Tetragonal Ca2CuCl4I2 from first principles

This crystal was built from Ba2CuCl4I2 (I4/mmm; itself a randomly generated crystal) by replacing Ba by Ca.

Method
We optimised the atoms and lattice with plane-wave PBE, keeping the symmetry. For comparison we relaxed it with the machine-learned potential PET-OMat-S.

Computing times, on virtual CPUs of a shared Intel Xeon (Granite Rapids) server
Method | k-points | One run
PBE | 6×6×6 | 35 s on 1 CPU
PET-OMat-S | n/a | under 1 s on 1 CPU
One run is the wall time to compute the 9-atom cell from scratch, at fixed geometry with those k-points, plus any analysis of its bands, orbitals and charges, which differs between methods.

The cell's proportions changed by 36% as it relaxed. A machine-learned potential finds that this structure, once disturbed, distorts and gains at least 83 meV per atom. The density of states is a broadened average over interpolated bands, and can be 20% or more from the value at the Fermi level itself. The formation energy's elemental references include the I2 molecule.

Structure
The crystal is tetragonal (I4/mmm). Its primitive cell in extended XYZ format, in Å:
9
Lattice="-4.1198 4.1198 4.3424 4.1198 -4.1198 4.3424 4.1198 4.1198 -4.3424" pbc="T T T"
Cl 0 2.503 4.342
Cl 2.503 0 4.342
Cl 4.12 1.617 0
Cl 1.617 4.12 0
Cu 0 0 4.342
I 0 0 7.01
I 0 0 1.675
Ca 0 4.12 2.171
Ca 4.12 0 2.171

Properties
Method | Formation energy (eV/atom) | Volume per atom (Å³) | Density of states at E_F (states/eV per atom) | Highest phonon at Γ (cm⁻¹)
PBE | −1.484 | 32.76 | 0.22 | 257
PET-OMat-S | −1.573 | 32.87 | n/a | 257

It has no band gap in PBE, and the states at the Fermi level are mainly Cu d and I p.

Stability
At 0 K, PBE finds it unstable, with imaginary vibration at the zone centre (down to 68i cm⁻¹).